Relaxed surfaces of Co5Ga4Ge (C2/m)

Miller indices refer to the conventional cell with roughly a = 12.1 Å, b = 4.0 Å, c = 5.0 Å, beta = 105.8°. A slab's termination, or an adsorbate's site, needn't be the most stable one. Unless it was free, the lattice is the bulk crystal's, which may come from another functional.

A (31-2) slab (50 Co, 40 Ga and 10 Ge atoms), relaxed in RPBE:
100
Lattice="8.7297 0 0 3.782 13.8339 0 0 0 22.3329" pbc="T T F"
Ga 2.005 0.758 6.81
Ga 8.731 6.222 6.814
Ga 3.896 7.675 6.81
Ga 10.622 13.139 6.814
Ga 5.87 2.037 6.902
Ga 0.98 3.493 6.899
Ge 4.848 4.873 6.912
Ga 7.761 8.954 6.902
Ga 2.871 10.41 6.899
Ge 6.739 11.79 6.912
Co 3.456 2.836 7.147
Co 5.347 9.753 7.147
Co 8.306 1.357 7.182
Co 7.226 4.217 7.151
Co 2.47 5.558 7.196
Co 6.293 6.874 7.152
Co 10.197 8.274 7.182
Co 9.117 11.134 7.151
Co 4.361 12.475 7.196
Co 8.184 13.791 7.152
Ge 0.052 0.014 9.099
Ga 3.9 1.386 9.063
Ga 7.806 2.834 9.056
Ga 2.927 4.12 9.135
Ga 6.817 5.567 9.134
Co 4.337 6.243 9.138
Ge 1.943 6.931 9.099
Ga 5.791 8.303 9.063
Ga 9.697 9.751 9.056
Ga 4.818 11.037 9.135
Ga 8.708 12.484 9.134
Co 6.228 13.16 9.138
Co 6.38 0.724 9.22
Co 1.469 2.054 9.173
Co 5.365 3.45 9.183
Co 9.256 4.908 9.167
Co 8.271 7.641 9.22
Co 3.36 8.971 9.173
Co 7.256 10.367 9.183
Co 11.147 11.825 9.167
Co 8.268 1.396 11.131
Ga 0.98 3.468 11.145
Ga 4.881 4.904 11.127
Co 10.159 8.313 11.131
Ga 2.871 10.385 11.145
Ga 6.772 11.821 11.127
Co 4.441 0.064 11.166
Ga 2.012 0.718 11.188
Ge 5.861 2.093 11.166
Co 3.455 2.79 11.202
Co 7.282 4.121 11.167
Co 2.442 5.551 11.166
Ga 8.733 6.199 11.206
Co 6.332 6.981 11.166
Ga 3.903 7.635 11.188
Ge 7.752 9.01 11.166
Co 5.346 9.707 11.202
Co 9.173 11.038 11.167
Co 4.333 12.468 11.166
Ga 10.624 13.116 11.206
Co 5.343 3.461 13.113
Co 7.234 10.378 13.113
Ga 0.065 0.066 13.198
Co 6.357 0.736 13.15
Co 1.524 2.132 13.16
Ge 2.94 4.172 13.234
Co 9.277 4.86 13.195
Ga 6.796 5.535 13.199
Co 4.357 6.195 13.166
Ga 1.956 6.983 13.198
Co 8.248 7.653 13.15
Co 3.415 9.049 13.16
Ge 4.831 11.089 13.234
Co 11.168 11.777 13.195
Ga 8.687 12.452 13.199
Co 6.248 13.112 13.166
Ga 3.916 1.351 13.277
Ga 7.823 2.8 13.27
Ga 5.807 8.268 13.277
Ga 9.714 9.717 13.27
Co 2.414 5.545 15.137
Co 4.305 12.462 15.137
Co 8.267 1.35 15.186
Co 3.416 2.829 15.151
Co 7.32 4.228 15.181
Co 6.388 6.886 15.182
Co 10.158 8.267 15.186
Co 5.307 9.746 15.151
Co 9.211 11.145 15.181
Co 8.279 13.803 15.182
Ga 2.013 0.693 15.433
Ga 5.852 2.148 15.431
Ge 8.766 6.23 15.421
Ga 3.904 7.61 15.433
Ga 7.743 9.065 15.431
Ge 10.657 13.147 15.421
Ga 0.988 3.427 15.523
Ga 4.883 4.88 15.519
Ga 2.879 10.344 15.523
Ga 6.774 11.797 15.519

A (31-2) slab with H added as an adsorbate (50 Co, 40 Ga, 10 Ge and 1 H atoms, net moment 0.1 μB), relaxed in RPBE with the first 60 atoms held:
101
Lattice="8.7297 0 0 3.782 13.8339 0 0 0 22.3329" pbc="T T F"
Ga 2.005 0.758 5.56
Ga 0.98 3.493 5.649
Ga 8.731 6.222 5.564
Ga 3.896 7.675 5.56
Ga 2.871 10.41 5.649
Ga 10.622 13.139 5.564
Ga 5.87 2.037 5.652
Ge 4.848 4.873 5.662
Ga 7.761 8.954 5.652
Ge 6.739 11.79 5.662
Co 8.306 1.357 5.932
Co 3.456 2.836 5.897
Co 7.226 4.217 5.901
Co 2.47 5.558 5.946
Co 6.293 6.874 5.902
Co 10.197 8.274 5.932
Co 5.347 9.753 5.897
Co 9.117 11.134 5.901
Co 4.361 12.475 5.946
Co 8.184 13.791 5.902
Ge 0.052 0.014 7.849
Ga 3.9 1.386 7.813
Ga 7.806 2.834 7.806
Ge 1.943 6.931 7.849
Ga 5.791 8.303 7.813
Ga 9.697 9.751 7.806
Co 1.469 2.054 7.923
Co 5.365 3.45 7.933
Ga 2.927 4.12 7.885
Co 9.256 4.908 7.917
Ga 6.817 5.567 7.884
Co 4.337 6.243 7.888
Co 3.36 8.971 7.923
Co 7.256 10.367 7.933
Ga 4.818 11.037 7.885
Co 11.147 11.825 7.917
Ga 8.708 12.484 7.884
Co 6.228 13.16 7.888
Co 6.38 0.724 7.97
Co 8.271 7.641 7.97
Co 4.441 0.064 9.916
Ga 2.012 0.718 9.938
Co 8.268 1.396 9.881
Ge 5.861 2.093 9.916
Ga 0.98 3.468 9.895
Co 7.282 4.121 9.917
Ga 4.881 4.904 9.877
Co 2.442 5.551 9.916
Co 6.332 6.981 9.916
Ga 3.903 7.635 9.938
Co 10.159 8.313 9.881
Ge 7.752 9.01 9.916
Ga 2.871 10.385 9.895
Co 9.173 11.038 9.917
Ga 6.772 11.821 9.877
Co 4.333 12.468 9.916
Co 3.455 2.79 9.952
Ga 8.733 6.199 9.956
Co 5.346 9.707 9.952
Ga 10.624 13.116 9.956
Co 6.37 0.737 11.904
Co 1.525 2.129 11.912
Co 5.344 3.464 11.862
Co 9.278 4.859 11.944
Co 4.361 6.203 11.917
Ga 1.955 6.98 11.943
Co 8.236 7.652 11.901
Co 3.413 9.052 11.911
Co 7.23 10.384 11.869
Ge 4.831 11.093 11.944
Co 11.176 11.771 11.95
Ga 8.703 12.461 11.937
Co 6.251 13.111 11.92
Ga 0.074 0.055 11.963
Ga 3.921 1.356 12.024
Ga 7.827 2.798 12.025
Ge 2.943 4.174 11.985
Ga 6.796 5.539 11.951
Ga 5.8 8.285 12.048
Ga 9.701 9.707 12.006
Co 3.415 2.829 13.902
Co 7.319 4.231 13.929
Co 2.418 5.552 13.89
Co 6.381 6.894 13.943
Co 10.132 8.245 13.927
Co 5.269 9.855 13.918
Co 9.22 11.145 13.912
Co 4.338 12.372 13.919
Co 8.308 13.82 13.925
Co 8.283 1.337 13.952
Ga 2.023 0.681 14.178
Ga 5.86 2.159 14.175
Ge 8.761 6.216 14.175
Ga 3.901 7.623 14.18
Ga 7.725 9.077 14.179
Ga 11.533 10.295 14.218
Ga 6.857 11.827 14.215
Ge 10.676 13.134 14.166
Ga 0.99 3.434 14.265
Ga 4.883 4.88 14.266
H 4.824 11.106 14.965

A (31-2) slab with H added as an adsorbate (50 Co, 40 Ga, 10 Ge and 1 H atoms, net moment 0.1 μB), relaxed in RPBE with the first 60 atoms held:
101
Lattice="8.7297 0 0 3.782 13.8339 0 0 0 22.3329" pbc="T T F"
Ga 2.005 0.758 5.56
Ga 0.98 3.493 5.649
Ga 8.731 6.222 5.564
Ga 3.896 7.675 5.56
Ga 2.871 10.41 5.649
Ga 10.622 13.139 5.564
Ga 5.87 2.037 5.652
Ge 4.848 4.873 5.662
Ga 7.761 8.954 5.652
Ge 6.739 11.79 5.662
Co 8.306 1.357 5.932
Co 3.456 2.836 5.897
Co 7.226 4.217 5.901
Co 2.47 5.558 5.946
Co 6.293 6.874 5.902
Co 10.197 8.274 5.932
Co 5.347 9.753 5.897
Co 9.117 11.134 5.901
Co 4.361 12.475 5.946
Co 8.184 13.791 5.902
Ge 0.052 0.014 7.849
Ga 3.9 1.386 7.813
Ga 7.806 2.834 7.806
Ge 1.943 6.931 7.849
Ga 5.791 8.303 7.813
Ga 9.697 9.751 7.806
Co 1.469 2.054 7.923
Co 5.365 3.45 7.933
Ga 2.927 4.12 7.885
Co 9.256 4.908 7.917
Ga 6.817 5.567 7.884
Co 4.337 6.243 7.888
Co 3.36 8.971 7.923
Co 7.256 10.367 7.933
Ga 4.818 11.037 7.885
Co 11.147 11.825 7.917
Ga 8.708 12.484 7.884
Co 6.228 13.16 7.888
Co 6.38 0.724 7.97
Co 8.271 7.641 7.97
Co 4.441 0.064 9.916
Ga 2.012 0.718 9.938
Co 8.268 1.396 9.881
Ge 5.861 2.093 9.916
Ga 0.98 3.468 9.895
Co 7.282 4.121 9.917
Ga 4.881 4.904 9.877
Co 2.442 5.551 9.916
Co 6.332 6.981 9.916
Ga 3.903 7.635 9.938
Co 10.159 8.313 9.881
Ge 7.752 9.01 9.916
Ga 2.871 10.385 9.895
Co 9.173 11.038 9.917
Ga 6.772 11.821 9.877
Co 4.333 12.468 9.916
Co 3.455 2.79 9.952
Ga 8.733 6.199 9.956
Co 5.346 9.707 9.952
Ga 10.624 13.116 9.956
Co 6.357 0.745 11.9
Co 1.511 2.125 11.912
Co 5.338 3.468 11.869
Co 9.264 4.86 11.948
Ga 6.795 5.535 11.928
Co 4.361 6.185 11.92
Ga 1.967 6.993 11.94
Co 8.244 7.652 11.906
Co 3.426 9.051 11.912
Co 7.23 10.374 11.864
Co 11.17 11.78 11.944
Co 6.248 13.109 11.914
Ga 0.061 0.067 11.951
Ga 3.913 1.346 12.021
Ga 7.811 2.812 12.042
Ge 2.918 4.159 11.963
Ga 5.811 8.254 12.049
Ga 9.716 9.722 12.013
Ge 4.834 11.087 11.986
Ga 8.689 12.451 11.95
Co 8.254 1.352 13.948
Co 3.394 2.811 13.886
Co 2.426 5.545 13.867
Co 10.187 8.303 13.931
Co 5.313 9.742 13.914
Co 9.21 11.139 13.93
Co 4.31 12.464 13.888
Co 8.283 13.805 13.933
Co 7.314 4.317 13.966
Co 6.447 6.816 13.961
Ge 8.841 6.271 14.1
Ga 2.009 0.687 14.181
Ga 5.846 2.157 14.175
Ga 4.791 4.839 14.191
Ga 3.916 7.609 14.177
Ga 7.749 9.063 14.188
Ge 10.659 13.136 14.168
Ga 0.977 3.43 14.279
Ga 2.888 10.365 14.279
Ga 6.777 11.801 14.266
H 6.497 5.436 14.987

A (31-2) slab with H added as an adsorbate (50 Co, 40 Ga, 10 Ge and 1 H atoms, net moment 0.4 μB), relaxed in RPBE with the first 60 atoms held:
101
Lattice="8.7297 0 0 3.782 13.8339 0 0 0 22.3329" pbc="T T F"
Ga 2.005 0.758 5.56
Ga 0.98 3.493 5.649
Ga 8.731 6.222 5.564
Ga 3.896 7.675 5.56
Ga 2.871 10.41 5.649
Ga 10.622 13.139 5.564
Ga 5.87 2.037 5.652
Ge 4.848 4.873 5.662
Ga 7.761 8.954 5.652
Ge 6.739 11.79 5.662
Co 8.306 1.357 5.932
Co 3.456 2.836 5.897
Co 7.226 4.217 5.901
Co 2.47 5.558 5.946
Co 6.293 6.874 5.902
Co 10.197 8.274 5.932
Co 5.347 9.753 5.897
Co 9.117 11.134 5.901
Co 4.361 12.475 5.946
Co 8.184 13.791 5.902
Ge 0.052 0.014 7.849
Ga 3.9 1.386 7.813
Ga 7.806 2.834 7.806
Ge 1.943 6.931 7.849
Ga 5.791 8.303 7.813
Ga 9.697 9.751 7.806
Co 1.469 2.054 7.923
Co 5.365 3.45 7.933
Ga 2.927 4.12 7.885
Co 9.256 4.908 7.917
Ga 6.817 5.567 7.884
Co 4.337 6.243 7.888
Co 3.36 8.971 7.923
Co 7.256 10.367 7.933
Ga 4.818 11.037 7.885
Co 11.147 11.825 7.917
Ga 8.708 12.484 7.884
Co 6.228 13.16 7.888
Co 6.38 0.724 7.97
Co 8.271 7.641 7.97
Co 4.441 0.064 9.916
Ga 2.012 0.718 9.938
Co 8.268 1.396 9.881
Ge 5.861 2.093 9.916
Ga 0.98 3.468 9.895
Co 7.282 4.121 9.917
Ga 4.881 4.904 9.877
Co 2.442 5.551 9.916
Co 6.332 6.981 9.916
Ga 3.903 7.635 9.938
Co 10.159 8.313 9.881
Ge 7.752 9.01 9.916
Ga 2.871 10.385 9.895
Co 9.173 11.038 9.917
Ga 6.772 11.821 9.877
Co 4.333 12.468 9.916
Co 3.455 2.79 9.952
Ga 8.733 6.199 9.956
Co 5.346 9.707 9.952
Ga 10.624 13.116 9.956
Ga 0.062 0.079 11.943
Co 6.352 0.735 11.902
Co 1.527 2.136 11.908
Co 5.342 3.461 11.862
Co 9.283 4.862 11.945
Ga 6.803 5.528 11.947
Co 4.365 6.198 11.916
Ga 1.961 6.985 11.946
Co 8.246 7.653 11.899
Co 3.438 9.058 11.915
Co 7.213 10.375 11.87
Co 11.173 11.778 11.946
Ga 8.689 12.451 11.947
Co 6.245 13.111 11.918
Ga 3.915 1.352 12.027
Ga 7.824 2.801 12.018
Ge 2.943 4.175 11.984
Ga 5.812 8.262 12.034
Ga 9.715 9.716 12.013
Ge 4.827 11.103 11.984
Co 8.262 1.36 13.939
Co 3.417 2.832 13.901
Co 7.325 4.218 13.934
Co 2.422 5.548 13.889
Co 6.401 6.866 13.929
Co 10.148 8.263 13.929
Co 5.307 9.752 13.949
Co 9.227 11.142 13.925
Co 4.295 12.495 13.877
Co 8.27 13.799 13.933
Ga 2.009 0.708 14.178
Ga 5.851 2.146 14.183
Ge 8.776 6.215 14.169
Ga 3.897 7.615 14.171
Ga 7.747 9.074 14.17
Ga 6.791 11.779 14.24
Ge 10.646 13.16 14.169
Ga 0.99 3.429 14.28
Ga 4.889 4.872 14.266
Ga 2.88 10.326 14.25
H 5.328 9.832 15.448

A (31-2) slab with Cl added as an adsorbate (1 Cl, 50 Co, 40 Ga and 10 Ge atoms, net moment 0.5 μB), relaxed in RPBE with the first 60 atoms held:
101
Lattice="8.7297 0 0 3.782 13.8339 0 0 0 22.3329" pbc="T T F"
Ga 2.005 0.758 5.56
Ga 0.98 3.493 5.649
Ga 8.731 6.222 5.564
Ga 3.896 7.675 5.56
Ga 2.871 10.41 5.649
Ga 10.622 13.139 5.564
Ga 5.87 2.037 5.652
Ge 4.848 4.873 5.662
Ga 7.761 8.954 5.652
Ge 6.739 11.79 5.662
Co 8.306 1.357 5.932
Co 3.456 2.836 5.897
Co 7.226 4.217 5.901
Co 2.47 5.558 5.946
Co 6.293 6.874 5.902
Co 10.197 8.274 5.932
Co 5.347 9.753 5.897
Co 9.117 11.134 5.901
Co 4.361 12.475 5.946
Co 8.184 13.791 5.902
Ge 0.052 0.014 7.849
Ga 3.9 1.386 7.813
Ga 7.806 2.834 7.806
Ge 1.943 6.931 7.849
Ga 5.791 8.303 7.813
Ga 9.697 9.751 7.806
Co 1.469 2.054 7.923
Co 5.365 3.45 7.933
Ga 2.927 4.12 7.885
Co 9.256 4.908 7.917
Ga 6.817 5.567 7.884
Co 4.337 6.243 7.888
Co 3.36 8.971 7.923
Co 7.256 10.367 7.933
Ga 4.818 11.037 7.885
Co 11.147 11.825 7.917
Ga 8.708 12.484 7.884
Co 6.228 13.16 7.888
Co 6.38 0.724 7.97
Co 8.271 7.641 7.97
Co 4.441 0.064 9.916
Ga 2.012 0.718 9.938
Co 8.268 1.396 9.881
Ge 5.861 2.093 9.916
Ga 0.98 3.468 9.895
Co 7.282 4.121 9.917
Ga 4.881 4.904 9.877
Co 2.442 5.551 9.916
Co 6.332 6.981 9.916
Ga 3.903 7.635 9.938
Co 10.159 8.313 9.881
Ge 7.752 9.01 9.916
Ga 2.871 10.385 9.895
Co 9.173 11.038 9.917
Ga 6.772 11.821 9.877
Co 4.333 12.468 9.916
Co 3.455 2.79 9.952
Ga 8.733 6.199 9.956
Co 5.346 9.707 9.952
Ga 10.624 13.116 9.956
Co 6.371 0.739 11.902
Co 1.52 2.129 11.907
Co 5.344 3.466 11.858
Co 9.284 4.856 11.94
Ga 6.801 5.532 11.945
Co 4.366 6.202 11.913
Ga 1.959 6.968 11.93
Co 8.238 7.648 11.897
Co 3.419 9.057 11.928
Co 7.222 10.382 11.879
Ga 8.702 12.472 11.928
Co 6.234 13.121 11.921
Ga 0.069 0.065 11.978
Ga 3.918 1.367 12.013
Ga 7.825 2.806 12.015
Ge 2.944 4.172 11.978
Ga 9.69 9.695 11.989
Ge 4.831 11.092 11.974
Co 11.191 11.765 11.972
Ga 5.806 8.277 12.065
Co 4.532 0.032 13.919
Co 3.418 2.835 13.894
Co 7.323 4.226 13.929
Co 2.417 5.535 13.883
Co 6.394 6.849 13.941
Co 10.137 8.203 13.908
Co 5.35 9.839 13.947
Co 9.236 11.154 13.892
Co 4.406 12.437 13.949
Co 8.259 1.389 13.955
Ga 6.908 11.858 14.136
Ge 10.669 13.166 14.121
Ga 2.027 0.725 14.184
Ga 5.855 2.185 14.196
Ge 8.766 6.196 14.191
Ga 3.906 7.583 14.153
Ga 7.76 9.05 14.173
Ga 11.476 10.237 14.173
Ga 0.993 3.441 14.275
Ga 4.887 4.866 14.278
Cl 4.48 10.96 15.921

A (31-2) slab with Cl added as an adsorbate (1 Cl, 50 Co, 40 Ga and 10 Ge atoms, net moment 0.4 μB), relaxed in RPBE with the first 60 atoms held:
101
Lattice="8.7297 0 0 3.782 13.8339 0 0 0 22.3329" pbc="T T F"
Ga 2.005 0.758 5.56
Ga 0.98 3.493 5.649
Ga 8.731 6.222 5.564
Ga 3.896 7.675 5.56
Ga 2.871 10.41 5.649
Ga 10.622 13.139 5.564
Ga 5.87 2.037 5.652
Ge 4.848 4.873 5.662
Ga 7.761 8.954 5.652
Ge 6.739 11.79 5.662
Co 8.306 1.357 5.932
Co 3.456 2.836 5.897
Co 7.226 4.217 5.901
Co 2.47 5.558 5.946
Co 6.293 6.874 5.902
Co 10.197 8.274 5.932
Co 5.347 9.753 5.897
Co 9.117 11.134 5.901
Co 4.361 12.475 5.946
Co 8.184 13.791 5.902
Ge 0.052 0.014 7.849
Ga 3.9 1.386 7.813
Ga 7.806 2.834 7.806
Ge 1.943 6.931 7.849
Ga 5.791 8.303 7.813
Ga 9.697 9.751 7.806
Co 1.469 2.054 7.923
Co 5.365 3.45 7.933
Ga 2.927 4.12 7.885
Co 9.256 4.908 7.917
Ga 6.817 5.567 7.884
Co 4.337 6.243 7.888
Co 3.36 8.971 7.923
Co 7.256 10.367 7.933
Ga 4.818 11.037 7.885
Co 11.147 11.825 7.917
Ga 8.708 12.484 7.884
Co 6.228 13.16 7.888
Co 6.38 0.724 7.97
Co 8.271 7.641 7.97
Co 4.441 0.064 9.916
Ga 2.012 0.718 9.938
Co 8.268 1.396 9.881
Ge 5.861 2.093 9.916
Ga 0.98 3.468 9.895
Co 7.282 4.121 9.917
Ga 4.881 4.904 9.877
Co 2.442 5.551 9.916
Co 6.332 6.981 9.916
Ga 3.903 7.635 9.938
Co 10.159 8.313 9.881
Ge 7.752 9.01 9.916
Ga 2.871 10.385 9.895
Co 9.173 11.038 9.917
Ga 6.772 11.821 9.877
Co 4.333 12.468 9.916
Co 3.455 2.79 9.952
Ga 8.733 6.199 9.956
Co 5.346 9.707 9.952
Ga 10.624 13.116 9.956
Ga 0.078 0.087 11.929
Co 6.34 0.736 11.912
Co 1.538 2.138 11.907
Co 5.34 3.457 11.86
Co 9.282 4.866 11.94
Ga 6.801 5.535 11.946
Co 4.363 6.191 11.911
Ga 1.958 6.978 11.944
Co 8.254 7.665 11.895
Co 3.404 9.038 11.911
Co 7.234 10.387 11.877
Co 6.256 13.1 11.93
Ga 7.824 2.816 12.005
Ge 2.943 4.177 11.978
Ga 5.808 8.253 12.009
Ge 4.802 11.066 11.953
Co 11.146 11.77 11.952
Ga 8.683 12.451 11.964
Ga 3.92 1.345 12.063
Ga 9.707 9.724 12.06
Co 4.332 12.468 13.845
Co 8.304 1.427 13.922
Co 3.411 2.863 13.911
Co 7.329 4.235 13.926
Co 2.427 5.548 13.888
Co 6.395 6.879 13.927
Co 10.166 8.233 13.946
Co 5.302 9.695 13.872
Co 9.292 11.225 14.009
Ge 10.786 13.223 14.033
Co 8.401 13.804 13.999
Ga 2.014 0.722 14.14
Ga 7.753 9.043 14.147
Ga 6.65 11.725 14.147
Ga 5.868 2.191 14.196
Ge 8.776 6.214 14.18
Ga 3.912 7.589 14.188
Ga 1 3.473 14.296
Ga 4.891 4.891 14.276
Ga 2.912 10.324 14.28
Cl 8.324 12.366 15.945

A (31-2) slab with Cl added as an adsorbate (1 Cl, 50 Co, 40 Ga and 10 Ge atoms, net moment 0.1 μB), relaxed in RPBE with the first 60 atoms held:
101
Lattice="8.7297 0 0 3.782 13.8339 0 0 0 22.3329" pbc="T T F"
Ga 2.005 0.758 5.56
Ga 0.98 3.493 5.649
Ga 8.731 6.222 5.564
Ga 3.896 7.675 5.56
Ga 2.871 10.41 5.649
Ga 10.622 13.139 5.564
Ga 5.87 2.037 5.652
Ge 4.848 4.873 5.662
Ga 7.761 8.954 5.652
Ge 6.739 11.79 5.662
Co 8.306 1.357 5.932
Co 3.456 2.836 5.897
Co 7.226 4.217 5.901
Co 2.47 5.558 5.946
Co 6.293 6.874 5.902
Co 10.197 8.274 5.932
Co 5.347 9.753 5.897
Co 9.117 11.134 5.901
Co 4.361 12.475 5.946
Co 8.184 13.791 5.902
Ge 0.052 0.014 7.849
Ga 3.9 1.386 7.813
Ga 7.806 2.834 7.806
Ge 1.943 6.931 7.849
Ga 5.791 8.303 7.813
Ga 9.697 9.751 7.806
Co 1.469 2.054 7.923
Co 5.365 3.45 7.933
Ga 2.927 4.12 7.885
Co 9.256 4.908 7.917
Ga 6.817 5.567 7.884
Co 4.337 6.243 7.888
Co 3.36 8.971 7.923
Co 7.256 10.367 7.933
Ga 4.818 11.037 7.885
Co 11.147 11.825 7.917
Ga 8.708 12.484 7.884
Co 6.228 13.16 7.888
Co 6.38 0.724 7.97
Co 8.271 7.641 7.97
Co 4.441 0.064 9.916
Ga 2.012 0.718 9.938
Co 8.268 1.396 9.881
Ge 5.861 2.093 9.916
Ga 0.98 3.468 9.895
Co 7.282 4.121 9.917
Ga 4.881 4.904 9.877
Co 2.442 5.551 9.916
Co 6.332 6.981 9.916
Ga 3.903 7.635 9.938
Co 10.159 8.313 9.881
Ge 7.752 9.01 9.916
Ga 2.871 10.385 9.895
Co 9.173 11.038 9.917
Ga 6.772 11.821 9.877
Co 4.333 12.468 9.916
Co 3.455 2.79 9.952
Ga 8.733 6.199 9.956
Co 5.346 9.707 9.952
Ga 10.624 13.116 9.956
Ga 0.062 0.07 11.944
Co 6.354 0.734 11.901
Co 1.518 2.132 11.904
Co 5.348 3.461 11.86
Co 9.292 4.865 11.942
Ga 6.801 5.525 11.945
Co 4.354 6.19 11.91
Co 8.269 7.651 11.921
Co 3.411 9.056 11.927
Co 7.242 10.382 11.86
Ga 8.679 12.471 11.947
Co 6.243 13.117 11.919
Ga 3.912 1.357 12.018
Ga 7.825 2.801 12.013
Ge 2.946 4.159 11.973
Ga 1.957 6.995 11.993
Ga 5.811 8.261 12.007
Ga 9.717 9.712 12.026
Ge 4.837 11.106 11.964
Co 11.158 11.771 11.95
Co 4.466 0.006 13.94
Co 8.254 1.359 13.93
Co 3.416 2.818 13.896
Co 7.325 4.206 13.93
Co 2.441 5.492 13.892
Co 6.38 6.861 13.921
Co 5.29 9.75 13.865
Co 9.197 11.166 13.906
Co 4.296 12.479 13.886
Co 10.036 8.309 14.02
Ge 8.758 6.194 14.139
Ga 3.919 7.588 14.109
Ga 7.656 9.058 14.116
Ge 10.634 13.18 14.145
Ga 1.998 0.706 14.196
Ga 5.842 2.152 14.2
Ga 0.992 3.408 14.287
Ga 4.897 4.847 14.277
Ga 2.95 10.389 14.279
Ga 6.753 11.812 14.257
Cl 10.456 9.179 16.149
